Relaxed structures from a DFT study of O on N's site next to a vacancy of N in GaN (P63mc)

They can include metastable forms and reference structures, such as a clean host or a free molecule. Learned potentials proposed many of the starting structures, and made any amorphous part.

A periodic cell (Ga150N148O, charge +2), relaxed in r2SCAN:
299
Lattice="15.919 0 0 -7.9595 13.7863 0 0 0 15.5531" pbc="T T T"
Ga 0.003 1.838 0.011
Ga 3.187 1.839 0.003
Ga 6.368 1.838 0
Ga 9.552 1.837 0
Ga 12.734 1.838 0.011
Ga -1.593 4.596 0.006
Ga 1.595 4.597 0.004
Ga 4.777 4.596 0.001
Ga 7.958 4.596 0.001
Ga 11.143 4.595 0.003
Ga -3.185 7.355 0.004
Ga 0.001 7.354 0.002
Ga 3.184 7.352 0.001
Ga 6.367 7.35 0.001
Ga 9.55 7.352 0.002
Ga -4.776 10.11 0.003
Ga -1.592 10.111 0.001
Ga 1.591 10.109 0.001
Ga 4.775 10.105 0.004
Ga 7.959 10.106 0.005
Ga -6.366 12.866 0.007
Ga -3.183 12.868 0.002
Ga -0.001 12.867 0.001
Ga 3.182 12.867 0.002
Ga 6.367 12.862 0.011
N -0.001 1.839 1.963
N 3.182 1.838 1.955
N 6.367 1.838 1.952
N 9.553 1.838 1.953
N 12.735 1.839 1.963
N -1.594 4.594 1.958
N 1.59 4.595 1.956
N 4.775 4.595 1.953
N 7.96 4.595 1.953
N 11.145 4.595 1.956
N -3.185 7.353 1.955
N -0.001 7.353 1.954
N 3.183 7.352 1.953
N 6.367 7.352 1.953
N 9.551 7.352 1.954
N -4.777 10.11 1.954
N -1.593 10.11 1.953
N 1.592 10.11 1.953
N 4.775 10.111 1.956
N 7.959 10.111 1.956
N -6.37 12.868 1.958
N -3.185 12.868 1.954
N 0 12.868 1.952
N 3.184 12.869 1.955
N 6.367 12.868 1.962
Ga 1.595 0.918 2.594
Ga 4.777 0.919 2.591
Ga 7.957 0.918 2.589
Ga 11.138 0.917 2.591
Ga 14.327 0.918 2.593
Ga 0.001 3.679 2.593
Ga 3.185 3.677 2.592
Ga 6.366 3.676 2.59
Ga 9.549 3.676 2.59
Ga 12.733 3.68 2.594
Ga -1.592 6.438 2.591
Ga 1.592 6.436 2.591
Ga 4.775 6.433 2.591
Ga 7.958 6.434 2.591
Ga 11.142 6.436 2.591
Ga -3.184 9.194 2.59
Ga -0.001 9.193 2.59
Ga 3.182 9.19 2.591
Ga 6.367 9.189 2.592
Ga 9.552 9.191 2.592
Ga -4.774 11.948 2.592
Ga -1.593 11.949 2.59
Ga 1.589 11.947 2.59
Ga 4.773 11.945 2.593
Ga 7.961 11.946 2.595
N 4.774 0.92 4.546
N 7.958 0.92 4.545
N 3.183 3.676 4.547
N 6.366 3.676 4.545
N 9.551 3.677 4.549
N -1.593 6.436 4.549
N 1.591 6.434 4.546
N 4.775 6.434 4.545
N 7.958 6.434 4.546
N 11.142 6.435 4.549
N -3.185 9.193 4.545
N -0.001 9.192 4.544
N 3.183 9.191 4.546
N 6.367 9.191 4.547
N 9.55 9.192 4.547
N -4.777 11.95 4.546
N -1.593 11.949 4.544
N 1.59 11.949 4.545
N 1.59 0.92 4.553
N 11.141 0.919 4.552
N 14.325 0.92 4.561
N -0.002 3.678 4.555
N 12.734 3.68 4.56
N 4.775 11.949 4.553
N 7.957 11.95 4.554
Ga 0.005 1.841 5.168
Ga 3.187 1.84 5.182
Ga 6.366 1.838 5.181
Ga 9.543 1.838 5.18
Ga 12.726 1.839 5.158
Ga -1.588 4.605 5.174
Ga 1.598 4.601 5.18
Ga 4.776 4.597 5.181
Ga 7.954 4.597 5.18
Ga 11.133 4.603 5.174
Ga -3.186 7.359 5.179
Ga 0.002 7.358 5.18
Ga 3.185 7.353 5.18
Ga 6.366 7.351 5.181
Ga 9.547 7.356 5.18
Ga -4.776 10.111 5.181
Ga -1.593 10.113 5.18
Ga 1.59 10.11 5.18
Ga 4.774 10.104 5.181
Ga 7.958 10.106 5.182
Ga -6.364 12.865 5.182
Ga -3.184 12.868 5.181
Ga -0.003 12.867 5.18
Ga 3.177 12.862 5.18
Ga 6.366 12.861 5.171
N 3.178 1.838 7.141
N 6.366 1.838 7.137
N 9.552 1.838 7.139
N 1.589 4.595 7.14
N 4.774 4.595 7.137
N 7.959 4.595 7.137
N -3.186 7.356 7.136
N -0.001 7.354 7.137
N 3.183 7.352 7.137
N 6.367 7.353 7.138
N 9.549 7.354 7.138
N -4.778 10.112 7.137
N -1.593 10.112 7.136
N 1.591 10.111 7.136
N 4.776 10.111 7.139
N 7.955 10.114 7.141
N -6.371 12.869 7.14
N -3.186 12.869 7.137
N -0.001 12.869 7.136
N 3.183 12.868 7.138
N -0.006 1.84 7.157
N 12.729 1.846 7.161
N -1.594 4.599 7.152
N 11.142 4.597 7.153
N 6.363 12.876 7.162
Ga 14.323 0.925 7.681
Ga 12.732 3.693 7.69
Ga 1.6 0.912 7.772
Ga 4.776 0.918 7.773
Ga 7.954 0.917 7.773
Ga 11.124 0.908 7.771
Ga 0.007 3.688 7.765
Ga 3.187 3.677 7.772
Ga 6.365 3.675 7.772
Ga 9.539 3.673 7.768
Ga 1.593 6.439 7.771
Ga 4.775 6.433 7.774
Ga 7.956 6.434 7.773
Ga 11.141 6.449 7.768
Ga -1.593 6.453 7.767
Ga -3.185 9.199 7.772
Ga -0.002 9.196 7.772
Ga 3.18 9.189 7.771
Ga 6.366 9.187 7.774
Ga 9.552 9.193 7.771
Ga -4.772 11.948 7.774
Ga -1.594 11.95 7.773
Ga 1.583 11.945 7.771
Ga 4.762 11.939 7.769
Ga 7.968 11.944 7.77
N 1.557 0.918 9.73
N 4.768 0.92 9.729
N 7.975 0.922 9.729
N 11.187 0.93 9.725
N -0.025 3.667 9.724
N 3.177 3.673 9.728
N 6.369 3.673 9.727
N 9.567 3.669 9.724
O 12.752 3.66 9.724
N -1.603 6.43 9.724
N 1.584 6.43 9.728
N 4.774 6.432 9.728
N 7.963 6.43 9.728
N 11.156 6.425 9.726
N -3.186 9.193 9.728
N -0.003 9.192 9.727
N 3.18 9.192 9.727
N 6.367 9.191 9.73
N 9.552 9.194 9.727
N -4.782 11.953 9.729
N -1.593 11.951 9.727
N 1.594 11.953 9.726
N 4.773 11.955 9.727
N 7.953 11.964 9.729
Ga 12.836 1.714 10.355
Ga 3.186 1.842 10.374
Ga 6.37 1.837 10.369
Ga 9.562 1.837 10.377
Ga 0.021 1.863 10.397
Ga -1.535 4.645 10.396
Ga 1.608 4.603 10.375
Ga 4.778 4.595 10.369
Ga 7.951 4.595 10.37
Ga 11.077 4.63 10.394
Ga 6.366 7.347 10.37
Ga -3.185 7.368 10.377
Ga 0.004 7.365 10.371
Ga 3.184 7.35 10.369
Ga 9.545 7.357 10.37
Ga -4.774 10.114 10.372
Ga -1.593 10.115 10.37
Ga 1.589 10.111 10.37
Ga 4.771 10.088 10.375
Ga 7.96 10.093 10.375
Ga 6.361 12.77 10.41
Ga -6.361 12.864 10.381
Ga -3.183 12.867 10.371
Ga -0.003 12.867 10.37
Ga 3.172 12.861 10.376
N -0.008 1.833 12.321
N 3.179 1.837 12.321
N 6.37 1.837 12.319
N 9.56 1.837 12.32
N 12.758 1.835 12.287
N -1.598 4.593 12.313
N 1.586 4.592 12.32
N 4.775 4.593 12.32
N 7.965 4.592 12.319
N 11.155 4.587 12.311
N 9.554 7.349 12.319
N -3.184 7.353 12.322
N -0.003 7.35 12.32
N 3.182 7.351 12.32
N 6.368 7.351 12.32
N -4.777 10.11 12.322
N -1.592 10.11 12.32
N 1.592 10.11 12.32
N 4.776 10.111 12.321
N 7.959 10.111 12.321
N -6.368 12.866 12.325
N -3.185 12.867 12.321
N 0.001 12.868 12.32
N 3.185 12.868 12.32
N 6.368 12.873 12.324
Ga 1.603 0.911 12.972
Ga 4.779 0.918 12.963
Ga 7.958 0.916 12.963
Ga 11.143 0.915 12.959
Ga 14.332 0.917 12.989
Ga 0.003 3.682 12.974
Ga 3.186 3.676 12.966
Ga 6.367 3.675 12.963
Ga 9.547 3.671 12.969
Ga 12.738 3.673 12.963
Ga -1.594 6.446 12.971
Ga 1.592 6.436 12.965
Ga 4.776 6.432 12.963
Ga 7.959 6.432 12.964
Ga 11.146 6.44 12.969
Ga -3.183 9.196 12.966
Ga -0.001 9.194 12.963
Ga 3.18 9.188 12.964
Ga 6.367 9.186 12.967
Ga 9.555 9.189 12.965
Ga -4.769 11.946 12.967
Ga -1.592 11.949 12.963
Ga 1.586 11.946 12.965
Ga 4.762 11.939 12.974
Ga 7.974 11.94 12.976
N 1.589 0.92 14.916
N 4.775 0.92 14.913
N 7.962 0.92 14.912
N 11.151 0.921 14.907
N 14.327 0.918 14.923
N -0.003 3.674 14.915
N 3.182 3.676 14.914
N 6.368 3.676 14.912
N 9.555 3.677 14.913
N 12.737 3.671 14.906
N -1.593 6.43 14.915
N 1.59 6.432 14.914
N 4.775 6.433 14.913
N 7.96 6.433 14.913
N 11.144 6.43 14.914
N -3.184 9.19 14.915
N 0 9.19 14.913
N 3.184 9.191 14.914
N 6.368 9.191 14.915
N 9.551 9.19 14.914
N -4.777 11.949 14.916
N -1.592 11.949 14.913
N 1.594 11.949 14.914
N 4.778 11.949 14.917
N 7.958 11.949 14.918

A periodic cell (Ga150N148O, charge +1, net moment 1 μB), relaxed in r2SCAN:
299
Lattice="15.919 0 0 -7.9595 13.7863 0 0 0 15.5531" pbc="T T T"
Ga -0.001 1.836 0.001
Ga 3.177 1.847 0
Ga 6.365 1.849 -0.001
Ga 9.552 1.849 -0.001
Ga 12.74 1.847 0
Ga -1.583 4.604 0.004
Ga 1.58 4.604 0.004
Ga 4.771 4.601 0.003
Ga 7.958 4.601 0.001
Ga 11.146 4.601 0.003
Ga -3.169 7.352 0.017
Ga 3.167 7.352 0.017
Ga 6.362 7.354 0.002
Ga 9.554 7.354 0.002
Ga 7.958 10.11 -0.001
Ga -0.001 7.415 0.128
N -4.767 10.098 1.948
N -1.588 10.103 1.923
N 1.585 10.103 1.923
N 4.764 10.098 1.948
N -3.18 12.861 1.948
N -0.001 12.87 1.945
N 3.178 12.861 1.948
N -0.001 1.823 1.954
N 3.181 1.834 1.953
N 6.365 1.84 1.951
N 9.551 1.84 1.951
N 12.735 1.834 1.953
N -1.585 4.58 1.956
N 1.582 4.58 1.956
N 4.768 4.595 1.956
N 7.958 4.597 1.954
N 11.148 4.595 1.956
N -3.12 7.335 1.971
N 3.117 7.335 1.971
N 6.351 7.348 1.956
N 9.565 7.348 1.956
N 7.958 10.102 1.951
N -6.366 12.857 1.951
N 6.363 12.857 1.951
Ga -0.001 9.123 2.479
Ga 1.592 0.908 2.594
Ga 4.776 0.917 2.592
Ga 7.958 0.926 2.591
Ga 11.14 0.917 2.592
Ga 14.324 0.908 2.594
Ga -0.001 3.65 2.603
Ga 3.187 3.668 2.599
Ga 6.366 3.679 2.594
Ga 9.55 3.679 2.594
Ga 12.729 3.668 2.599
Ga 4.754 6.427 2.6
Ga 7.958 6.433 2.593
Ga 11.162 6.427 2.6
Ga -3.181 9.177 2.594
Ga 3.178 9.177 2.594
Ga 6.364 9.186 2.593
Ga 9.552 9.186 2.593
Ga -4.774 11.941 2.59
Ga 4.771 11.941 2.59
Ga 7.958 11.941 2.591
Ga -1.586 11.952 2.592
Ga 1.583 11.952 2.592
Ga -1.53 6.39 2.65
Ga 1.527 6.39 2.65
N 1.592 0.912 4.546
N 4.777 0.912 4.543
N 7.958 0.916 4.542
N 11.139 0.912 4.543
N 14.324 0.912 4.546
N 3.183 3.669 4.55
N 6.366 3.675 4.546
N 9.551 3.675 4.546
N 12.734 3.669 4.55
N 4.772 6.43 4.548
N 7.958 6.432 4.544
N 11.144 6.43 4.548
N -0.001 9.149 4.464
N -3.184 9.184 4.54
N 3.181 9.184 4.54
N 6.365 9.188 4.544
N 9.552 9.188 4.544
N -4.775 11.942 4.541
N -1.589 11.936 4.536
N 1.586 11.936 4.536
N 4.772 11.942 4.541
N 7.958 11.943 4.543
N -0.001 3.665 4.553
N -1.598 6.418 4.588
N 1.596 6.418 4.588
Ga -0.001 1.825 5.19
Ga 3.184 1.829 5.187
Ga 6.366 1.836 5.184
Ga 9.55 1.836 5.184
Ga 12.732 1.829 5.187
Ga -1.594 4.571 5.206
Ga 1.591 4.571 5.206
Ga 4.774 4.591 5.19
Ga 7.958 4.594 5.186
Ga 11.142 4.591 5.19
Ga -3.193 7.35 5.195
Ga -0.001 7.34 5.198
Ga 3.19 7.35 5.195
Ga 6.367 7.35 5.185
Ga 9.549 7.35 5.185
Ga -4.777 10.107 5.183
Ga -1.583 10.092 5.158
Ga 1.581 10.092 5.158
Ga 4.774 10.107 5.183
Ga 7.958 10.106 5.184
Ga -6.368 12.861 5.184
Ga -3.184 12.86 5.18
Ga -0.001 12.865 5.179
Ga 3.181 12.86 5.18
Ga 6.366 12.861 5.184
N -0.001 1.834 7.142
N 3.183 1.836 7.139
N 6.366 1.838 7.136
N 9.55 1.838 7.136
N 12.734 1.836 7.139
N 4.773 4.594 7.142
N 7.958 4.595 7.138
N 11.143 4.594 7.142
N -3.186 7.351 7.144
N -0.001 7.353 7.146
N 3.184 7.351 7.144
N 6.366 7.351 7.138
N 9.551 7.351 7.138
N -4.775 10.108 7.134
N -1.586 10.103 7.117
N 1.584 10.103 7.117
N 4.773 10.108 7.134
N 7.958 10.108 7.136
N -6.369 12.864 7.136
N -3.185 12.865 7.132
N -0.001 12.868 7.13
N 3.182 12.865 7.132
N 6.366 12.864 7.136
N -1.592 4.589 7.152
N 1.589 4.589 7.152
Ga 1.591 0.916 7.778
Ga 4.775 0.918 7.774
Ga 7.958 0.921 7.772
Ga 11.141 0.918 7.774
Ga 14.325 0.916 7.778
Ga -0.001 3.669 7.791
Ga 3.185 3.672 7.785
Ga 6.367 3.676 7.778
Ga 9.549 3.676 7.778
Ga 12.731 3.672 7.785
Ga -1.595 6.43 7.78
Ga 1.593 6.43 7.78
Ga 4.777 6.432 7.781
Ga 7.958 6.433 7.778
Ga 11.14 6.432 7.781
Ga -3.184 9.19 7.769
Ga -0.001 9.19 7.777
Ga 3.181 9.19 7.769
Ga 6.366 9.189 7.775
Ga 9.55 9.189 7.775
Ga -4.777 11.947 7.773
Ga -1.592 11.946 7.761
Ga 1.59 11.946 7.761
Ga 4.774 11.947 7.773
Ga 7.958 11.946 7.775
N 1.59 0.921 9.732
N 4.773 0.924 9.728
N 7.958 0.925 9.726
N 11.143 0.924 9.728
N 14.326 0.921 9.732
N -0.001 3.679 9.743
N 3.181 3.68 9.738
N 6.366 3.681 9.731
N 9.551 3.681 9.731
N 12.735 3.68 9.738
N -1.592 6.436 9.735
N 1.589 6.436 9.735
N 4.773 6.436 9.735
N 7.958 6.436 9.732
N 11.144 6.436 9.735
N -3.186 9.192 9.725
N -0.001 9.198 9.735
N 3.184 9.192 9.725
N 6.366 9.191 9.729
N 9.55 9.191 9.729
N -4.777 11.95 9.727
N 4.775 11.95 9.727
N 7.958 11.949 9.729
N -1.595 11.955 9.717
N 1.592 11.955 9.717
Ga -1.604 10.122 10.346
Ga 1.601 10.122 10.346
Ga -0.001 1.838 10.372
Ga 3.181 1.841 10.37
Ga 6.366 1.843 10.365
Ga 9.551 1.843 10.365
Ga 12.735 1.841 10.37
Ga -1.593 4.599 10.378
Ga 1.59 4.599 10.378
Ga 4.775 4.598 10.373
Ga 7.958 4.598 10.369
Ga 11.142 4.598 10.373
Ga -3.185 7.354 10.37
Ga -0.001 7.353 10.359
Ga 3.182 7.354 10.37
Ga 6.366 7.354 10.37
Ga 9.55 7.354 10.37
Ga -4.78 10.113 10.363
Ga 4.778 10.113 10.363
Ga 7.958 10.112 10.366
Ga -6.37 12.869 10.366
Ga -3.189 12.874 10.36
Ga -0.001 12.874 10.354
Ga 3.186 12.874 10.36
Ga 6.367 12.869 10.366
N -0.001 1.844 12.326
N 3.178 1.848 12.324
N 6.365 1.846 12.32
N 9.552 1.846 12.32
N 12.738 1.848 12.324
N -1.588 4.614 12.336
N 1.586 4.614 12.336
N 4.772 4.602 12.327
N 7.958 4.601 12.324
N 11.144 4.602 12.327
N -3.177 7.356 12.329
N -0.001 7.376 12.329
N 3.174 7.356 12.329
N 6.363 7.355 12.326
N 9.553 7.355 12.326
N -4.778 10.114 12.319
N -1.606 10.129 12.312
N 1.603 10.129 12.312
N 4.775 10.114 12.319
N 7.958 10.112 12.321
N -6.37 12.871 12.321
N -3.189 12.878 12.316
N -0.001 12.878 12.312
N 3.187 12.878 12.316
N 6.367 12.871 12.321
Ga -0.001 9.226 12.834
Ga -3.193 9.193 12.948
Ga 3.191 9.193 12.948
Ga -1.597 11.972 12.943
Ga 1.594 11.972 12.943
Ga 1.59 0.923 12.961
Ga 4.771 0.931 12.956
Ga 7.958 0.932 12.954
Ga 11.145 0.931 12.956
Ga 14.326 0.923 12.961
Ga -0.001 3.679 12.965
Ga 3.18 3.686 12.963
Ga 6.366 3.684 12.961
Ga 9.551 3.684 12.961
Ga 12.737 3.686 12.963
Ga -1.583 6.449 12.977
Ga 1.581 6.449 12.977
Ga 4.771 6.438 12.966
Ga 7.958 6.437 12.962
Ga 11.145 6.438 12.966
Ga 6.368 9.193 12.958
Ga 9.548 9.193 12.958
Ga -4.779 11.954 12.955
Ga 4.776 11.954 12.955
Ga 7.958 11.951 12.958
O -0.001 9.328 14.802
N 1.591 0.92 14.915
N 4.772 0.931 14.911
N 7.958 0.931 14.909
N 11.145 0.931 14.911
N 14.325 0.92 14.915
N -0.001 3.679 14.919
N 3.173 3.692 14.919
N 6.363 3.686 14.915
N 9.553 3.686 14.915
N 12.743 3.692 14.919
N 4.759 6.443 14.923
N 7.958 6.44 14.918
N 11.157 6.443 14.923
N -1.554 6.47 14.946
N 1.552 6.47 14.946
N -3.173 9.189 14.906
N 3.171 9.189 14.906
N 6.363 9.192 14.912
N 9.553 9.192 14.912
N -4.774 11.949 14.911
N 4.771 11.949 14.911
N 7.958 11.948 14.912
N -1.591 11.968 14.9
N 1.589 11.968 14.9
Ga -4.783 10.113 15.55
Ga 4.78 10.113 15.55
Ga -1.657 10.167 15.547
Ga 1.654 10.167 15.547
Ga -3.195 12.886 15.549
Ga -0.001 12.889 15.549
Ga 3.192 12.886 15.549
Ga -6.37 12.868 15.551
Ga 6.367 12.868 15.551

A periodic cell (Ga150N148O), relaxed in r2SCAN:
299
Lattice="15.919 0 0 -7.9595 13.7863 0 0 0 15.5531" pbc="T T T"
Ga -0.001 1.835 0.004
Ga 3.173 1.854 0.003
Ga 12.743 1.854 0.003
Ga -1.575 4.612 0.018
Ga 1.572 4.612 0.018
Ga 4.763 4.607 0.007
Ga 7.958 4.606 0.003
Ga 11.153 4.607 0.007
Ga -3.14 7.353 0.037
Ga 3.137 7.353 0.037
Ga 6.354 7.355 0.007
Ga 9.563 7.355 0.007
Ga 7.958 10.107 0
Ga -6.369 12.865 -0.001
Ga 6.366 12.865 -0.001
Ga -0.001 7.503 0.204
N -4.761 10.087 1.948
N -1.609 10.148 1.91
N 1.606 10.148 1.91
N 4.758 10.087 1.948
N -3.185 12.871 1.946
N -0.001 12.886 1.939
N 3.182 12.871 1.946
N -0.001 1.793 1.955
N 3.184 1.822 1.954
N 6.364 1.848 1.951
N 9.553 1.848 1.951
N 12.732 1.822 1.954
N -1.594 4.527 1.959
N 1.591 4.527 1.959
N 4.765 4.594 1.958
N 7.958 4.599 1.955
N 11.152 4.594 1.958
N -3.059 7.316 1.988
N 3.057 7.316 1.988
N 6.337 7.341 1.96
N 9.579 7.341 1.96
N 7.958 10.092 1.952
N -6.364 12.844 1.951
N 6.361 12.844 1.951
Ga -0.001 9.108 2.322
Ga 1.596 0.896 2.593
Ga 4.777 0.919 2.592
Ga 7.958 0.935 2.587
Ga 11.14 0.919 2.592
Ga 14.32 0.896 2.593
Ga -0.001 3.623 2.599
Ga 3.184 3.659 2.601
Ga 6.363 3.687 2.595
Ga 9.554 3.687 2.595
Ga 12.732 3.659 2.601
Ga 4.713 6.43 2.598
Ga 7.958 6.436 2.592
Ga 11.203 6.43 2.598
Ga -3.157 9.165 2.585
Ga 3.155 9.165 2.585
Ga 6.358 9.18 2.591
Ga 9.559 9.18 2.591
Ga -4.767 11.931 2.586
Ga 4.764 11.931 2.586
Ga 7.958 11.932 2.59
Ga -1.587 11.964 2.586
Ga 1.584 11.964 2.586
Ga -1.379 6.348 2.664
Ga 1.377 6.348 2.664
N -0.001 9.13 4.395
N 1.594 0.904 4.548
N 4.779 0.91 4.545
N 7.958 0.92 4.54
N 11.137 0.91 4.545
N 14.323 0.904 4.548
N 6.366 3.676 4.548
N 9.551 3.676 4.548
N 4.771 6.427 4.548
N 7.958 6.433 4.544
N 11.145 6.427 4.548
N -3.182 9.178 4.535
N 3.179 9.178 4.535
N 6.363 9.185 4.544
N 9.553 9.185 4.544
N -4.773 11.938 4.538
N -1.586 11.937 4.533
N 1.584 11.937 4.533
N 4.77 11.938 4.538
N 7.958 11.938 4.543
N -0.001 3.652 4.557
N 3.186 3.659 4.555
N 12.73 3.659 4.555
N -1.605 6.399 4.614
N 1.602 6.399 4.614
Ga -1.565 10.078 5.123
Ga 1.563 10.078 5.123
Ga -0.001 1.818 5.191
Ga 3.185 1.824 5.188
Ga 6.366 1.837 5.182
Ga 9.55 1.837 5.182
Ga 12.731 1.824 5.188
Ga -1.594 4.564 5.211
Ga 1.591 4.564 5.211
Ga 4.771 4.59 5.19
Ga 7.958 4.595 5.185
Ga 11.146 4.59 5.19
Ga -3.183 7.34 5.187
Ga -0.001 7.335 5.181
Ga 3.18 7.34 5.187
Ga 6.363 7.346 5.181
Ga 9.553 7.346 5.181
Ga -4.769 10.101 5.176
Ga 4.766 10.101 5.176
Ga 7.958 10.101 5.182
Ga -6.366 12.854 5.181
Ga -3.181 12.855 5.176
Ga -0.001 12.866 5.172
Ga 3.178 12.855 5.176
Ga 6.364 12.854 5.181
N -0.001 1.829 7.145
N 3.183 1.833 7.142
N 6.366 1.84 7.136
N 9.551 1.84 7.136
N 12.734 1.833 7.142
N 4.772 4.594 7.144
N 7.958 4.596 7.139
N 11.144 4.594 7.144
N -3.188 7.35 7.143
N 3.185 7.35 7.143
N 6.365 7.349 7.137
N 9.551 7.349 7.137
N -0.001 7.355 7.141
N -4.775 10.107 7.13
N -1.583 10.102 7.097
N 1.58 10.102 7.097
N 4.772 10.107 7.13
N 7.958 10.105 7.136
N -6.369 12.861 7.135
N -3.185 12.865 7.128
N -0.001 12.871 7.123
N 3.183 12.865 7.128
N 6.366 12.861 7.135
N -1.591 4.581 7.161
N 1.588 4.581 7.161
Ga -1.591 11.942 7.746
Ga 1.588 11.942 7.746
Ga 1.592 0.912 7.779
Ga 4.776 0.917 7.772
Ga 7.958 0.922 7.769
Ga 11.14 0.917 7.772
Ga 14.325 0.912 7.779
Ga -0.001 3.665 7.797
Ga 3.184 3.671 7.788
Ga 6.366 3.678 7.778
Ga 9.551 3.678 7.778
Ga 12.732 3.671 7.788
Ga -1.593 6.43 7.771
Ga 1.59 6.43 7.771
Ga 4.774 6.433 7.781
Ga 7.958 6.435 7.777
Ga 11.143 6.433 7.781
Ga -3.179 9.189 7.757
Ga -0.001 9.189 7.765
Ga 3.177 9.189 7.757
Ga 6.364 9.187 7.772
Ga 9.552 9.187 7.772
Ga -4.776 11.944 7.769
Ga 4.773 11.944 7.769
Ga 7.958 11.943 7.774
N 1.59 0.92 9.733
N 4.773 0.927 9.726
N 7.958 0.929 9.723
N 11.143 0.927 9.726
N 14.326 0.92 9.733
N -0.001 3.679 9.75
N 3.18 3.683 9.742
N 6.365 3.684 9.732
N 9.551 3.684 9.732
N 12.736 3.683 9.742
N -1.59 6.438 9.73
N 1.588 6.438 9.73
N 4.771 6.438 9.736
N 7.958 6.439 9.733
N 11.145 6.439 9.736
N -3.187 9.193 9.715
N -0.001 9.203 9.726
N 3.184 9.193 9.715
N 6.366 9.192 9.728
N 9.55 9.192 9.728
N 7.958 11.949 9.728
N -4.778 11.95 9.723
N -1.595 11.96 9.704
N 1.593 11.96 9.704
N 4.775 11.95 9.723
Ga -1.607 10.127 10.333
Ga 1.604 10.127 10.333
Ga -0.001 12.876 10.345
Ga -0.001 1.839 10.376
Ga 3.18 1.844 10.371
Ga 6.365 1.846 10.365
Ga 9.551 1.846 10.365
Ga 12.736 1.844 10.371
Ga -1.592 4.605 10.382
Ga 1.589 4.605 10.382
Ga 4.773 4.602 10.376
Ga 7.958 4.601 10.371
Ga 11.143 4.602 10.376
Ga -3.179 7.356 10.369
Ga -0.001 7.357 10.357
Ga 3.176 7.356 10.369
Ga 6.364 7.355 10.373
Ga 9.552 7.355 10.373
Ga -4.778 10.112 10.36
Ga 4.775 10.112 10.36
Ga 7.958 10.111 10.365
Ga -6.37 12.869 10.367
Ga -3.188 12.876 10.355
Ga 3.185 12.876 10.355
Ga 6.367 12.869 10.367
N -0.001 1.846 12.328
N 3.176 1.854 12.324
N 6.363 1.852 12.319
N 9.553 1.852 12.319
N 12.741 1.854 12.324
N -1.585 4.624 12.34
N 1.583 4.624 12.34
N 4.77 4.608 12.33
N 7.958 4.605 12.325
N 11.147 4.608 12.33
N -3.17 7.359 12.329
N -0.001 7.392 12.324
N 3.167 7.359 12.329
N 6.361 7.356 12.328
N 9.556 7.356 12.328
N -4.778 10.116 12.316
N -1.616 10.143 12.288
N 1.614 10.143 12.288
N 4.775 10.116 12.316
N 7.958 10.112 12.32
N -6.37 12.872 12.321
N -3.193 12.886 12.309
N -0.001 12.885 12.302
N 3.19 12.886 12.309
N 6.367 12.872 12.321
Ga -0.001 9.252 12.812
Ga -3.188 9.196 12.947
Ga 3.186 9.196 12.947
Ga -1.598 11.98 12.937
Ga 1.595 11.98 12.937
Ga 1.59 0.924 12.963
Ga 4.769 0.937 12.956
Ga 7.958 0.938 12.952
Ga 11.147 0.937 12.956
Ga 14.327 0.924 12.963
Ga -0.001 3.685 12.971
Ga 3.174 3.693 12.968
Ga 6.363 3.69 12.963
Ga 9.553 3.69 12.963
Ga 12.742 3.693 12.968
Ga 4.762 6.445 12.973
Ga 7.958 6.442 12.967
Ga 11.154 6.445 12.973
Ga -1.571 6.461 13
Ga 1.568 6.461 13
Ga 6.366 9.195 12.959
Ga 9.55 9.195 12.959
Ga -4.777 11.955 12.954
Ga 4.774 11.955 12.954
Ga 7.958 11.951 12.959
O -0.001 9.459 14.721
N 1.592 0.918 14.915
N 4.768 0.942 14.909
N 7.958 0.945 14.905
N 11.148 0.942 14.909
N 14.325 0.918 14.915
N -0.001 3.673 14.919
N 3.169 3.696 14.919
N 6.361 3.695 14.916
N 9.555 3.695 14.916
N 12.748 3.696 14.919
N 7.958 6.446 14.922
N 4.746 6.451 14.931
N 11.17 6.451 14.931
N -3.167 9.191 14.901
N 3.164 9.191 14.901
N 6.361 9.193 14.913
N 9.555 9.193 14.913
N -4.772 11.949 14.909
N 4.77 11.949 14.909
N 7.958 11.946 14.912
N -1.599 11.995 14.89
N 1.597 11.995 14.89
N -1.53 6.478 14.963
N 1.527 6.478 14.963
Ga -4.774 10.11 15.55
Ga 4.771 10.11 15.55
Ga -1.65 10.185 15.532
Ga 1.647 10.185 15.532
Ga -3.197 12.896 15.548
Ga -0.001 12.899 15.542
Ga 3.194 12.896 15.548
Ga 6.362 1.857 15.551
Ga 9.554 1.857 15.551
